Relaxed structures from a DFT study of a Ge dangling bond (backed by three O) near the interface of GeO2 on Ge(001)

They can include metastable forms and reference structures, such as a clean host or a free molecule. Learned potentials proposed many of the starting structures, and made any amorphous part.

A reaction's end (Ge124H7O63, charge +1), relaxed in r2SCAN:
194
Lattice="11.3532 0 0 0 11.3532 0 0.4811 -0.3806 28.5721" pbc="T T T"
O 4.981 4.856 0.117
H 4.344 9.295 0.059
O 5.788 0.561 0.545
O 3.162 2.841 0.81
O 8.593 8.237 0.77
H 11.126 5.455 0.961
Ge 7.191 1.34 1.324
Ge 2.05 7.448 1.321
Ge 9.774 9.48 1.313
Ge 1.978 1.655 1.425
Ge 4.276 4.032 1.523
Ge 3.874 9.19 1.493
Ge 10.226 4.409 1.613
Ge 7.452 7.151 1.658
Ge 0.195 8.406 2.667
Ge 3.049 11.189 2.708
Ge 8.608 11.184 2.655
Ge 0.204 2.74 2.775
Ge 5.912 2.786 2.831
Ge 2.953 5.633 2.769
Ge 5.737 8.377 2.871
Ge 8.724 5.636 3.052
Ge 10.065 1.267 4.096
Ge 4.484 1.262 4.167
Ge 1.558 4.206 4.215
Ge 1.526 9.887 4.157
Ge 7.191 9.87 4.189
Ge 7.257 4.167 4.32
Ge 4.404 6.918 4.287
Ge 10.221 7.067 4.289
Ge 3.024 2.729 5.55
Ge 8.709 2.695 5.61
Ge 2.965 8.429 5.589
Ge 8.677 8.47 5.59
Ge 0.113 11.26 5.597
Ge 5.816 5.548 5.719
Ge 0.198 5.588 5.7
Ge 5.852 11.265 5.67
Ge 1.57 1.334 6.978
Ge 10.103 4.14 7.043
Ge 7.274 7.027 7.021
Ge 4.403 9.825 7.027
Ge 7.287 1.316 7.068
Ge 4.399 4.107 7.078
Ge 1.61 7.01 7.083
Ge 10.071 9.855 7.059
Ge 2.978 -0.091 8.405
Ge 0.182 2.732 8.449
Ge 8.671 5.582 8.421
Ge 5.842 8.419 8.45
Ge 8.679 -0.094 8.504
Ge 5.85 2.716 8.474
Ge 3.011 5.567 8.492
Ge 0.148 8.414 8.457
Ge 1.591 9.836 9.841
Ge 4.395 1.298 9.854
Ge 10.128 1.323 9.893
Ge 1.58 4.139 9.899
Ge 7.265 4.179 9.85
Ge 4.453 6.988 9.889
Ge 10.077 6.98 9.867
Ge 7.241 9.832 9.902
Ge 0.198 -0.127 11.282
Ge 5.776 -0.116 11.289
Ge 3.019 2.717 11.308
Ge 8.704 2.79 11.254
Ge 5.851 5.55 11.304
Ge 11.495 5.565 11.285
Ge 3.021 8.437 11.265
Ge 8.664 8.392 11.301
Ge 7.201 1.395 12.58
Ge 1.592 7.003 12.639
Ge 1.63 1.253 12.722
Ge 4.424 4.15 12.742
Ge 10.104 4.16 12.748
Ge 7.24 6.971 12.731
Ge 10.13 9.807 12.684
Ge 4.386 9.831 12.774
Ge 8.624 -0.039 13.885
Ge 11.573 2.682 14.082
Ge 2.968 5.599 14.088
Ge 11.585 8.377 14.122
Ge 5.85 2.72 14.153
Ge 8.681 5.601 14.164
Ge 5.787 8.366 14.152
Ge 2.995 -0.123 14.278
Ge 7.319 9.858 15.318
Ge 10.068 1.239 15.362
Ge 1.63 4.112 15.492
Ge 7.261 4.167 15.57
Ge 4.282 7.01 15.62
Ge 10.187 6.957 15.566
Ge 4.522 1.256 15.661
Ge 1.561 9.759 15.721
Ge 9.173 8.937 16.569
Ge 10.898 10.755 16.708
Ge 8.951 2.873 16.768
Ge 3.335 3.03 16.919
Ge 11.356 5.251 16.893
Ge 5.643 5.453 16.897
Ge 6.027 11.116 16.908
O 10.102 4.08 17.321
Ge 2.951 8.375 17.277
O 4.497 4.24 17.528
H 6.906 0.605 17.831
H 0.587 5.602 18.24
O 6.369 6.421 18.21
O 8.417 8.808 18.184
O 10.842 0.142 18.339
O 8.471 2.142 18.32
O 2.518 2.479 18.399
Ge 4.695 9.707 18.387
O 2.107 7.372 18.564
O 3.941 11.076 19.238
O 10.677 7.441 19.37
O 6.742 3.892 19.557
Ge 9.21 8.382 19.676
O 5.491 8.735 19.657
O 1.136 9.669 19.661
Ge 8.253 3.012 19.805
Ge 6.358 7.22 19.769
Ge 0.973 7.935 19.784
Ge 11.123 10.746 19.878
Ge 2.631 2.988 20.061
O 9.634 4.006 20.185
O 3.85 4.216 20.284
O 1.138 3.77 20.5
O 7.96 7.48 20.475
O 9.755 9.831 20.51
Ge 5.516 4.404 20.72
Ge 3.975 0.225 20.893
O 11.615 0.668 20.931
O 5.687 6.125 20.985
O 2.94 1.61 21.088
O 8.05 1.887 21.129
Ge 10.957 3.856 21.309
O 5.618 0.622 21.353
O 1.274 7.493 21.46
O 3.458 10.246 21.892
Ge 6.583 1.879 22.076
O 5.864 3.476 22.168
O 10.877 5.338 22.198
O 10.674 2.655 22.545
O 5.65 8.42 22.545
Ge 11.31 1.037 22.601
Ge 0.42 6.695 22.768
O 10.161 -0.115 23.194
Ge 4.385 9.498 23.156
O 1.362 0.964 23.645
O 3.318 3.037 23.601
O 10.438 7.558 23.578
O 7.006 1.494 23.715
O 7.681 6.416 23.651
Ge 6.084 7.168 23.715
O 4.645 6.129 23.924
O 1.645 6.236 23.955
H 3.968 3.566 24.08
O 3.188 8.61 24.074
O 5.007 10.805 24.151
Ge 9.201 6.751 24.544
Ge 3.172 6.927 24.536
O 7.925 10.31 24.538
Ge 6.562 0.066 24.604
Ge 2.119 2.237 24.564
Ge 9.535 10.984 24.799
O 0.8 3.361 24.886
O 9.981 5.254 25.107
O 6.008 8.217 25.135
H 9.475 0.921 25.615
O 10.437 9.744 25.594
Ge 11.306 4.465 25.886
O 2.86 1.558 25.989
O 8.71 7.621 25.989
H 10.021 2.443 26.236
O 6.468 0.641 26.257
O 3.121 6.701 26.275
O 1.664 10.279 26.403
Ge 7.065 7.999 26.491
O 10.362 3.119 26.849
O 0.515 7.753 26.895
Ge 11.549 9.466 26.888
Ge 2.672 0.186 27.049
O 0.897 5.128 27.17
O 6.37 6.591 27.244
Ge 1.797 6.67 27.447
O 4.198 10.769 27.42
O 6.9 9.436 27.473
Ge 5.94 10.923 27.523
O 8.094 4.365 27.695
Ge 9.28 3.293 28.395
O 10.852 9.931 28.426
O 1.789 0.691 28.47
O 8.604 1.679 28.534
Ge 6.909 5.455 28.459

A reaction's end (Ge124H7O63, charge +1), relaxed in r2SCAN:
194
Lattice="11.3532 0 0 0 11.3532 0 0.4811 -0.3806 28.5721" pbc="T T T"
O 5.024 4.802 0.092
H 4.331 9.303 0.052
O 5.824 0.566 0.569
O 3.173 2.806 0.811
O 8.582 8.216 0.779
H 11.17 5.418 1.021
Ge 7.24 1.367 1.322
Ge 2.036 7.434 1.295
Ge 9.749 9.465 1.324
Ge 1.99 1.639 1.47
Ge 4.289 4.013 1.504
Ge 10.211 4.351 1.542
Ge 3.869 9.171 1.488
Ge 7.457 7.103 1.661
Ge 2.955 5.62 2.744
Ge 0.2 8.397 2.659
Ge 3.069 11.172 2.731
Ge 8.611 11.185 2.667
Ge 0.196 2.739 2.773
Ge 5.927 2.784 2.83
Ge 5.74 8.35 2.856
Ge 8.752 5.586 3.024
Ge 10.085 1.254 4.102
Ge 4.51 1.251 4.171
Ge 1.567 4.192 4.203
Ge 7.193 9.85 4.18
Ge 1.532 9.871 4.16
Ge 7.272 4.16 4.32
Ge 4.404 6.9 4.275
Ge 10.224 7.04 4.268
Ge 3.038 2.72 5.542
Ge 8.72 2.683 5.608
Ge 2.971 8.412 5.586
Ge 8.688 8.451 5.576
Ge 0.125 11.248 5.603
Ge 5.824 5.54 5.713
Ge 0.213 5.58 5.69
Ge 5.868 11.249 5.672
Ge 1.584 1.328 6.975
Ge 10.115 4.133 7.036
Ge 7.281 7.021 7.017
Ge 4.41 9.815 7.024
Ge 7.301 1.304 7.069
Ge 4.41 4.099 7.074
Ge 1.618 6.999 7.082
Ge 10.078 9.839 7.053
Ge 2.989 -0.097 8.403
Ge 0.194 2.729 8.445
Ge 8.681 5.577 8.415
Ge 5.851 8.413 8.448
Ge 8.691 -0.105 8.503
Ge 5.861 2.708 8.471
Ge 3.022 5.56 8.49
Ge 0.157 8.406 8.456
Ge 7.276 4.174 9.846
Ge 1.599 9.833 9.838
Ge 4.405 1.294 9.852
Ge 10.139 1.318 9.889
Ge 1.589 4.137 9.9
Ge 4.461 6.985 9.888
Ge 10.084 6.975 9.866
Ge 7.249 9.828 9.901
Ge 0.21 -0.128 11.282
Ge 5.785 -0.117 11.289
Ge 3.03 2.716 11.308
Ge 8.715 2.788 11.251
Ge 5.862 5.548 11.3
Ge 11.504 5.565 11.287
Ge 3.029 8.437 11.265
Ge 8.673 8.391 11.301
Ge 7.21 1.396 12.578
Ge 1.598 7.009 12.643
Ge 1.639 1.255 12.723
Ge 4.436 4.152 12.741
Ge 10.113 4.16 12.748
Ge 7.246 6.972 12.729
Ge 10.139 9.808 12.683
Ge 4.393 9.834 12.776
Ge 8.634 -0.037 13.883
Ge 11.583 2.685 14.083
Ge 2.979 5.604 14.086
Ge 0.238 8.385 14.132
Ge 5.863 2.724 14.153
Ge 8.688 5.605 14.162
Ge 5.793 8.368 14.153
Ge 3.004 -0.115 14.282
Ge 7.327 9.861 15.315
Ge 10.073 1.246 15.362
Ge 1.64 4.121 15.489
Ge 7.27 4.175 15.573
Ge 4.286 7.017 15.625
Ge 10.188 6.962 15.571
Ge 4.534 1.265 15.664
Ge 1.566 9.776 15.732
Ge 9.175 8.944 16.577
Ge 10.893 10.767 16.718
Ge 8.966 2.887 16.771
Ge 6.045 -0.225 16.906
Ge 3.346 3.045 16.918
Ge 11.369 5.263 16.892
Ge 5.648 5.459 16.9
O 10.135 4.072 17.336
Ge 2.965 8.398 17.281
O 4.497 4.258 17.55
H 6.928 0.614 17.825
H 0.606 5.638 18.232
O 6.395 6.424 18.209
O 8.42 8.848 18.2
O 8.472 2.157 18.321
O 10.778 0.161 18.35
O 2.521 2.49 18.395
Ge 4.718 9.718 18.386
O 2.12 7.433 18.6
O 3.961 11.085 19.242
O 10.692 7.498 19.356
O 6.715 3.876 19.564
Ge 9.207 8.399 19.686
O 5.504 8.741 19.662
O 1.119 9.755 19.674
Ge 8.24 3.021 19.804
Ge 6.365 7.222 19.766
Ge 0.976 8.015 19.797
Ge 11.075 10.787 19.893
Ge 2.61 2.987 20.059
O 9.599 4.043 20.182
O 3.838 4.191 20.341
O 1.12 3.791 20.474
O 7.967 7.479 20.478
O 9.743 9.836 20.56
Ge 5.51 4.41 20.735
Ge 3.954 0.234 20.895
O 11.501 0.73 20.959
O 5.675 6.132 20.976
O 2.856 1.576 21.064
O 8.048 1.897 21.135
Ge 10.944 3.955 21.28
O 5.584 0.661 21.377
O 1.25 7.633 21.489
O 3.458 10.245 21.894
Ge 6.581 1.898 22.083
O 10.852 5.48 22.084
O 5.886 3.502 22.197
Ge 11.261 1.169 22.612
O 10.695 2.801 22.573
O 5.668 8.427 22.591
Ge 0.412 6.773 22.769
O 9.931 0.158 23.19
Ge 4.374 9.49 23.16
O 3.402 2.76 23.616
O 10.421 7.612 23.61
O 1.216 0.953 23.735
O 7.04 1.453 23.706
O 7.678 6.414 23.702
Ge 6.084 7.171 23.774
O 4.636 6.142 23.947
O 1.659 6.266 23.891
H 3.878 3.527 23.959
O 3.184 8.626 24.097
O 4.977 10.806 24.167
Ge 3.153 6.937 24.548
O 7.855 10.221 24.542
Ge 6.513 0.077 24.609
Ge 2.083 2.216 24.611
Ge 9.222 6.718 24.578
Ge 9.496 10.689 24.6
O 0.996 3.554 24.865
O 10.031 5.251 25.08
O 6.008 8.217 25.194
O 10.665 9.967 25.542
H 9.494 1.173 25.743
O 8.758 7.738 25.946
H 8.882 0.805 26.021
O 2.761 1.492 26.042
Ge 11.231 4.313 25.96
O 6.565 0.598 26.269
O 3.064 6.699 26.277
Ge 7.103 7.985 26.526
O 1.784 10.103 26.554
O 10.377 2.99 26.751
O 11.777 7.71 26.881
Ge 11.59 9.428 26.956
Ge 2.693 0.13 27.113
O 0.832 5.103 27.199
O 6.46 6.54 27.23
Ge 1.725 6.617 27.436
O 4.267 10.784 27.389
O 6.954 9.423 27.508
Ge 5.995 10.908 27.561
O 8.153 4.328 27.662
Ge 9.397 3.211 28.22
Ge 6.974 5.38 28.449
O 10.747 9.922 28.39
O 1.81 0.593 28.541
O 8.639 1.632 28.507

A reaction's end (Ge124H7O63, charge +1), relaxed in HSE06:
194
Lattice="11.3532 0 0 0 11.3532 0 0.4811 -0.3806 28.5721" pbc="T T T"
O 8.127 2.038 0.012
H 4.309 9.312 0.07
O 4.952 4.915 0.17
O 5.791 0.532 0.544
O 3.162 2.856 0.846
O 8.602 8.256 0.797
H 11.104 5.444 0.94
Ge 7.17 1.315 1.344
Ge 2.036 7.44 1.325
Ge 9.786 9.483 1.347
Ge 1.97 1.666 1.408
Ge 3.854 9.19 1.509
Ge 4.266 4.049 1.551
Ge 10.208 4.418 1.631
Ge 7.45 7.166 1.657
Ge 0.19 8.394 2.691
Ge 3.024 11.195 2.71
Ge 8.599 11.18 2.678
Ge 0.192 2.739 2.772
Ge 5.899 2.781 2.839
Ge 2.935 5.64 2.79
Ge 5.728 8.38 2.877
Ge 8.708 5.648 3.064
Ge 10.058 1.27 4.103
Ge 4.464 1.262 4.171
Ge 1.541 4.201 4.222
Ge 1.516 9.886 4.166
Ge 7.178 9.867 4.203
Ge 7.247 4.165 4.325
Ge 4.395 6.923 4.296
Ge 10.21 7.065 4.308
Ge 3.01 2.729 5.554
Ge 8.702 2.697 5.615
Ge 2.957 8.434 5.596
Ge 8.666 8.47 5.602
Ge 0.101 11.259 5.604
Ge 5.804 5.546 5.723
Ge 0.185 5.581 5.71
Ge 5.836 11.266 5.675
Ge 1.559 1.333 6.982
Ge 7.264 7.023 7.026
Ge 4.393 9.825 7.036
Ge 7.275 1.317 7.069
Ge 4.387 4.105 7.081
Ge 10.091 4.137 7.054
Ge 1.601 7.01 7.084
Ge 10.059 9.856 7.067
Ge 2.967 -0.09 8.41
Ge 8.66 5.582 8.428
Ge 8.666 -0.093 8.508
Ge 0.173 2.729 8.454
Ge 5.839 2.716 8.476
Ge 3 5.566 8.493
Ge 5.833 8.417 8.452
Ge 11.49 8.412 8.46
Ge 1.58 9.834 9.843
Ge 4.385 1.298 9.857
Ge 10.118 1.321 9.895
Ge 1.571 4.138 9.901
Ge 7.254 4.177 9.853
Ge 4.443 6.986 9.888
Ge 10.067 6.98 9.872
Ge 7.231 9.83 9.903
Ge 5.766 -0.118 11.289
Ge 11.539 -0.13 11.283
Ge 3.008 2.716 11.311
Ge 8.695 2.789 11.254
Ge 5.838 5.549 11.304
Ge 11.486 5.563 11.286
Ge 3.013 8.435 11.262
Ge 8.655 8.394 11.304
Ge 7.195 1.392 12.576
Ge 1.586 7.001 12.636
Ge 1.617 1.249 12.721
Ge 4.414 4.148 12.742
Ge 10.097 4.157 12.746
Ge 7.229 6.97 12.727
Ge 10.12 9.808 12.689
Ge 4.377 9.828 12.771
Ge 8.615 -0.037 13.891
Ge 5.845 2.716 14.144
Ge 11.561 2.679 14.082
Ge 2.959 5.598 14.089
Ge 5.778 8.364 14.149
Ge 11.579 8.377 14.116
Ge 8.672 5.599 14.156
Ge 2.984 -0.129 14.269
Ge 7.307 9.858 15.317
Ge 10.053 1.246 15.372
Ge 1.618 4.109 15.49
Ge 4.514 1.249 15.641
Ge 7.253 4.165 15.559
Ge 4.275 7.012 15.617
Ge 10.179 6.957 15.551
Ge 1.551 9.757 15.712
Ge 9.173 8.941 16.556
Ge 10.894 10.76 16.704
Ge 8.934 2.881 16.78
Ge 3.333 3.018 16.897
Ge 11.339 5.252 16.883
Ge 5.637 5.448 16.886
Ge 6.01 11.115 16.907
O 10.081 4.092 17.312
Ge 2.938 8.37 17.264
O 4.502 4.22 17.489
H 6.888 0.61 17.827
H 0.582 5.613 18.222
O 6.372 6.38 18.215
O 8.437 8.8 18.172
O 10.858 0.122 18.342
O 8.442 2.175 18.336
O 2.559 2.443 18.386
Ge 4.675 9.701 18.381
O 2.095 7.355 18.532
O 3.928 11.052 19.258
O 10.668 7.426 19.371
O 6.721 3.89 19.613
O 5.482 8.704 19.614
O 1.133 9.626 19.628
Ge 9.212 8.377 19.666
Ge 8.241 3.034 19.825
Ge 6.357 7.205 19.754
Ge 0.969 7.901 19.764
Ge 11.15 10.722 19.872
Ge 2.64 2.988 20.03
O 9.624 4.012 20.213
O 3.813 4.26 20.242
O 1.112 3.703 20.436
O 7.953 7.483 20.451
O 9.771 9.822 20.491
Ge 5.466 4.414 20.725
Ge 3.998 0.218 20.899
O 0.361 0.598 20.936
O 5.686 6.124 20.981
O 3.054 1.668 21.097
O 8.032 1.94 21.167
O 5.649 0.587 21.346
Ge 10.969 3.83 21.301
O 1.266 7.462 21.434
O 3.473 10.269 21.922
Ge 6.554 1.876 22.075
O 5.7 3.411 22.153
O 10.948 5.286 22.224
O 10.709 2.595 22.498
O 5.671 8.442 22.545
Ge 11.43 1.019 22.593
Ge 0.446 6.679 22.765
Ge 4.404 9.502 23.171
O 10.362 -0.168 23.253
O 1.526 1.05 23.563
H 4.041 3.276 23.573
O 7.702 6.427 23.634
O 10.455 7.523 23.571
O 6.933 1.547 23.731
Ge 6.114 7.189 23.702
O 3.151 3.516 23.853
O 4.691 6.156 23.913
O 1.67 6.257 23.948
O 3.232 8.593 24.087
O 5.046 10.802 24.153
Ge 9.213 6.733 24.537
Ge 3.207 6.902 24.532
O 7.98 10.389 24.455
Ge 6.588 0.086 24.603
Ge 2.145 2.321 24.584
Ge 9.584 11.02 24.796
O 0.696 3.22 24.995
O 9.983 5.24 25.111
O 6.068 8.235 25.117
H 9.503 1.002 25.535
O 10.356 9.8 25.739
O 2.951 1.553 25.923
Ge 11.277 4.44 25.915
O 8.722 7.597 25.979
O 6.514 0.605 26.268
O 3.134 6.698 26.27
H 10.143 2.367 26.359
O 1.632 10.361 26.372
Ge 7.087 7.986 26.488
O 10.326 3.141 26.914
O 0.57 7.804 26.903
Ge 11.572 9.504 26.926
Ge 2.705 0.216 27.009
O 0.89 5.156 27.144
O 6.387 6.583 27.228
Ge 1.813 6.676 27.432
O 4.21 10.769 27.39
O 6.895 9.41 27.473
Ge 5.95 10.899 27.522
O 8.044 4.329 27.747
O 1.831 0.748 28.422
Ge 9.242 3.279 28.44
Ge 6.892 5.467 28.467
O 10.952 9.927 28.503

A reaction's end (Ge124H7O63, charge +1), relaxed in HSE06:
194
Lattice="11.3532 0 0 0 11.3532 0 0.4811 -0.3806 28.5721" pbc="T T T"
O 8.17 1.976 0.013
H 4.237 9.364 0.06
O 10.624 10.286 0.072
O 4.964 4.931 0.174
O 5.793 0.55 0.534
O 8.628 8.259 0.802
O 3.173 2.844 0.853
H 11.145 5.412 1.001
Ge 7.187 1.33 1.338
Ge 1.991 7.447 1.311
Ge 1.977 1.667 1.439
Ge 9.794 9.468 1.429
Ge 4.269 4.056 1.546
Ge 3.825 9.188 1.51
Ge 10.185 4.37 1.576
Ge 7.467 7.151 1.639
Ge 3.019 11.188 2.736
Ge 8.58 11.184 2.699
Ge 0.176 2.74 2.771
Ge 5.899 2.781 2.838
Ge 2.914 5.64 2.772
Ge 0.187 8.371 2.75
Ge 5.725 8.364 2.847
Ge 8.722 5.615 3.037
Ge 10.062 1.262 4.112
Ge 4.472 1.256 4.178
Ge 1.536 4.19 4.219
Ge 7.166 9.846 4.203
Ge 1.515 9.88 4.194
Ge 7.25 4.164 4.32
Ge 4.386 6.918 4.279
Ge 10.195 7.023 4.325
Ge 3.01 2.723 5.556
Ge 8.7 2.692 5.616
Ge 2.962 8.424 5.604
Ge 8.657 8.45 5.604
Ge 0.094 11.253 5.621
Ge 5.797 5.541 5.714
Ge 0.186 5.56 5.723
Ge 5.835 11.252 5.681
Ge 1.558 1.329 6.99
Ge 7.252 7.013 7.031
Ge 4.392 9.818 7.046
Ge 7.276 1.308 7.071
Ge 4.385 4.101 7.082
Ge 10.087 4.123 7.065
Ge 1.6 6.999 7.089
Ge 10.05 9.842 7.071
Ge 2.963 -0.097 8.417
Ge 8.654 5.574 8.432
Ge 8.663 -0.102 8.514
Ge 0.169 2.719 8.466
Ge 5.837 2.709 8.477
Ge 2.999 5.559 8.5
Ge 5.829 8.409 8.463
Ge 11.487 8.403 8.463
Ge 1.575 9.827 9.849
Ge 4.383 1.293 9.861
Ge 10.113 1.311 9.906
Ge 1.567 4.133 9.909
Ge 7.25 4.17 9.859
Ge 4.438 6.98 9.899
Ge 10.063 6.973 9.876
Ge 7.227 9.824 9.911
Ge 5.763 -0.122 11.297
Ge 11.536 -0.137 11.293
Ge 3.006 2.71 11.315
Ge 8.691 2.784 11.263
Ge 5.835 5.541 11.312
Ge 11.483 5.559 11.293
Ge 3.007 8.43 11.273
Ge 8.652 8.388 11.309
Ge 7.188 1.389 12.586
Ge 1.579 6.998 12.649
Ge 1.617 1.244 12.727
Ge 7.227 6.965 12.733
Ge 10.115 9.8 12.697
Ge 4.408 4.142 12.75
Ge 10.093 4.155 12.756
Ge 4.372 9.825 12.78
Ge 8.613 -0.04 13.896
Ge 11.563 2.678 14.088
Ge 2.956 5.593 14.098
Ge 11.569 8.372 14.13
Ge 5.834 2.71 14.157
Ge 8.669 5.599 14.167
Ge 5.777 8.36 14.154
Ge 2.981 -0.13 14.281
Ge 7.303 9.857 15.322
Ge 10.054 1.244 15.374
Ge 1.613 4.108 15.503
Ge 7.243 4.165 15.564
Ge 4.276 7.006 15.624
Ge 10.169 6.958 15.573
Ge 4.504 1.248 15.664
Ge 1.545 9.756 15.72
Ge 9.166 8.95 16.571
Ge 10.893 10.765 16.719
Ge 8.93 2.881 16.771
Ge 3.324 3.023 16.922
Ge 11.331 5.248 16.897
Ge 5.634 5.445 16.903
Ge 6.005 11.108 16.917
O 10.072 4.088 17.325
Ge 2.93 8.361 17.263
O 4.498 4.22 17.515
H 6.88 0.595 17.846
H 0.569 5.586 18.245
O 6.379 6.368 18.237
O 8.422 8.846 18.191
O 8.444 2.164 18.327
O 10.859 0.128 18.364
O 2.533 2.474 18.419
Ge 4.669 9.686 18.385
O 2.084 7.336 18.526
O 10.647 7.44 19.34
O 3.928 11.045 19.263
O 6.732 3.873 19.631
O 5.463 8.69 19.632
O 1.14 9.612 19.619
Ge 0.952 7.886 19.746
Ge 9.203 8.395 19.671
Ge 8.255 3.015 19.816
Ge 6.356 7.201 19.771
Ge 11.169 10.713 19.88
Ge 2.648 2.994 20.068
O 9.636 3.986 20.229
O 3.832 4.254 20.28
O 1.131 3.694 20.544
O 7.95 7.503 20.466
O 9.793 9.82 20.522
Ge 5.489 4.403 20.75
Ge 3.998 0.205 20.903
O 0.42 0.565 20.961
O 5.708 6.112 21.006
O 3.068 1.66 21.116
O 8.048 1.894 21.141
Ge 10.956 3.827 21.348
O 5.652 0.553 21.366
O 1.216 7.452 21.421
O 3.455 10.264 21.929
Ge 6.579 1.845 22.057
O 5.742 3.383 22.168
O 10.894 5.288 22.258
O 10.672 2.546 22.509
Ge 11.525 1.043 22.599
O 5.663 8.441 22.57
Ge 0.425 6.677 22.776
O 10.491 -0.24 23.248
Ge 4.383 9.49 23.174
O 1.55 1.097 23.631
H 4.119 3.219 23.586
O 10.445 7.544 23.6
O 7.012 1.484 23.703
O 7.684 6.425 23.664
Ge 6.104 7.199 23.745
O 3.231 3.507 23.818
O 1.684 6.272 23.905
O 4.683 6.174 23.958
O 3.223 8.607 24.118
O 5.041 10.809 24.136
O 7.978 10.313 24.324
Ge 6.584 0.054 24.58
Ge 2.159 2.421 24.625
Ge 9.207 6.698 24.558
Ge 3.185 6.908 24.555
Ge 9.612 10.681 24.616
H 9.126 1.393 24.906
O 0.785 3.433 24.912
O 9.927 5.224 25.137
O 6.081 8.269 25.145
H 9.508 1.326 25.569
O 8.76 7.746 25.902
O 2.953 1.639 25.966
Ge 11.147 4.322 26.012
O 10.253 10.198 26.084
O 6.649 0.506 26.247
O 3.07 6.697 26.285
O 1.641 10.427 26.35
Ge 7.117 7.978 26.503
O 0.54 7.895 26.797
O 10.333 3.018 26.854
Ge 2.737 0.266 27.011
Ge 11.635 9.588 27.031
O 0.757 5.216 27.161
O 6.498 6.506 27.154
O 4.256 10.8 27.29
Ge 1.706 6.69 27.408
O 6.894 9.365 27.531
Ge 5.985 10.876 27.532
O 8.055 4.248 27.751
Ge 9.341 3.192 28.301
Ge 6.947 5.412 28.449
O 1.875 0.702 28.453
